Relaxed structures: Im-3m Li(100) on Pm-3m PrCd(100)

5 cells of Li(100) on 4 of PrCd(100), with [012] along [010]; the film is strained by −0.9% and −0.9% in the plane and +1.7% along its normal. The learned potential PET-MAD placed the film on the substrate, for up to three pairs of terminations. DFT then relaxed up to 6 Å on each side of the interface, with the rest of the substrate held and the rest of the film rigid, and the same atoms of each slab alone.

The interface (Cd12Li35Pr12), relaxed in r2SCAN+rVV10:
59
Lattice="7.6992 0 0 0 7.6992 0 0 0 34.56" pbc="T T F"
Pr 0 3.844 6.617
Pr 3.85 3.844 6.617
Pr 0 7.694 6.617
Pr 3.85 7.694 6.617
Cd 1.927 1.922 8.417
Cd 5.776 1.922 8.417
Cd 1.927 5.771 8.417
Cd 5.776 5.771 8.417
Pr 3.849 0.002 10.478
Pr 7.698 0.002 10.478
Pr 3.849 3.852 10.478
Pr 7.698 3.852 10.478
Cd 5.873 5.996 12.445
Cd 1.826 6.018 12.482
Cd 2.125 1.649 12.586
Cd 5.58 1.658 12.565
Pr 0.028 3.758 14.032
Pr 3.883 3.977 14.066
Pr 7.655 0.058 14.603
Pr 3.82 7.464 14.812
Cd 2.206 2.22 16.088
Cd 5.545 2.162 16.183
Cd 6.043 5.276 16.315
Cd 1.514 5.5 16.361
Li 3.716 4.139 17.282
Li 7.697 3.233 17.38
Li 6.095 7.489 17.709
Li 1.197 0.432 17.751
Li 3.961 1.529 18.313
Li 3.458 6.531 18.287
Li 0.443 5.777 18.964
Li 5.53 4.445 19.168
Li 1.983 3.248 19.294
Li 6.804 1.757 19.506
Li 1.553 0.644 20.762
Li 5.87 6.962 20.787
Li 2.966 5.425 20.91
Li 4.396 2.361 21.047
Li 7.57 3.922 21.212
Li 3.701 0.031 22.702
Li 6.78 1.57 22.702
Li 2.161 3.11 22.702
Li 5.241 4.65 22.702
Li 0.621 6.19 22.702
Li 1.389 0.804 24.414
Li 4.468 2.344 24.414
Li 7.548 3.884 24.414
Li 2.929 5.423 24.414
Li 6.008 6.963 24.414
Li 3.698 0.04 26.126
Li 6.778 1.58 26.126
Li 2.158 3.119 26.126
Li 5.238 4.659 26.126
Li 0.618 6.199 26.126
Li 1.385 0.812 28.003
Li 4.464 2.351 28.003
Li 7.544 3.891 28.003
Li 2.925 5.431 28.003
Li 6.004 6.971 28.003

The strained slab of Im-3m Li(100) alone (Li35), relaxed in r2SCAN+rVV10:
35
Lattice="7.6992 0 0 0 7.6992 0 0 0 24" pbc="T T F"
Li 1.396 0.797 6.451
Li 4.476 2.337 6.451
Li 7.556 3.877 6.451
Li 2.936 5.417 6.451
Li 6.016 6.957 6.451
Li 3.707 0.026 8.458
Li 6.786 1.566 8.458
Li 2.167 3.106 8.458
Li 5.246 4.645 8.458
Li 0.627 6.185 8.458
Li 1.398 0.794 10.316
Li 4.477 2.334 10.316
Li 7.557 3.873 10.316
Li 2.938 5.413 10.316
Li 6.017 6.953 10.316
Li 3.708 0.022 12.001
Li 6.788 1.562 12.001
Li 2.168 3.102 12.001
Li 5.248 4.642 12.001
Li 0.629 6.181 12.001
Li 1.396 0.795 13.712
Li 4.476 2.335 13.712
Li 7.556 3.875 13.712
Li 2.936 5.415 13.712
Li 6.016 6.955 13.712
Li 3.706 0.032 15.425
Li 6.785 1.571 15.425
Li 2.166 3.111 15.425
Li 5.245 4.651 15.425
Li 0.626 6.191 15.425
Li 1.392 0.803 17.302
Li 4.472 2.343 17.302
Li 7.552 3.883 17.302
Li 2.932 5.423 17.302
Li 6.012 6.963 17.302

The interface (Cd12Li35Pr12), relaxed in r2SCAN+rVV10:
59
Lattice="7.6992 0 0 0 7.6992 0 0 0 35.84" pbc="T T F"
Cd 1.93 1.916 6.697
Cd 5.78 1.916 6.697
Cd 1.93 5.766 6.697
Cd 5.78 5.766 6.697
Pr 0.003 3.841 8.573
Pr 3.853 3.841 8.573
Pr 0.003 7.691 8.573
Pr 3.853 7.691 8.573
Cd 1.931 1.925 10.574
Cd 5.78 1.925 10.574
Cd 1.931 5.774 10.574
Cd 5.78 5.774 10.574
Pr 3.839 0.023 12.454
Pr 0.039 3.849 12.451
Pr 3.812 3.832 12.518
Pr 0.009 0.005 12.597
Cd 5.703 5.68 14.325
Cd 5.756 2.036 14.377
Cd 1.962 1.956 14.539
Cd 2.018 5.758 14.453
Pr 3.948 0.001 16.163
Pr 0.006 3.92 16.209
Pr 7.609 7.652 16.307
Pr 3.868 3.862 16.588
Li 1.859 1.778 18.296
Li 1.817 6.132 18.475
Li 6.487 2.053 18.666
Li 5.912 5.217 18.758
Li 4.435 0.017 19.229
Li 0.698 3.903 20.002
Li 7.141 7.238 20.029
Li 4.291 2.722 20.08
Li 3.428 5.437 20.565
Li 1.969 0.715 20.71
Li 7.137 1.775 21.996
Li 5.891 4.761 21.977
Li 4.381 0.133 22.197
Li 2.587 3.182 22.349
Li 1.088 6.158 22.288
Li 1.895 0.885 23.939
Li 4.975 2.425 23.939
Li 0.355 3.965 23.939
Li 3.435 5.505 23.939
Li 6.515 7.045 23.939
Li 4.203 0.119 25.651
Li 7.282 1.659 25.651
Li 2.663 3.199 25.651
Li 5.743 4.738 25.651
Li 1.123 6.278 25.651
Li 1.892 0.895 27.364
Li 4.972 2.435 27.364
Li 0.353 3.974 27.364
Li 3.432 5.514 27.364
Li 6.512 7.054 27.364
Li 4.199 0.127 29.24
Li 7.278 1.667 29.24
Li 2.659 3.206 29.24
Li 5.739 4.746 29.24
Li 1.119 6.286 29.24
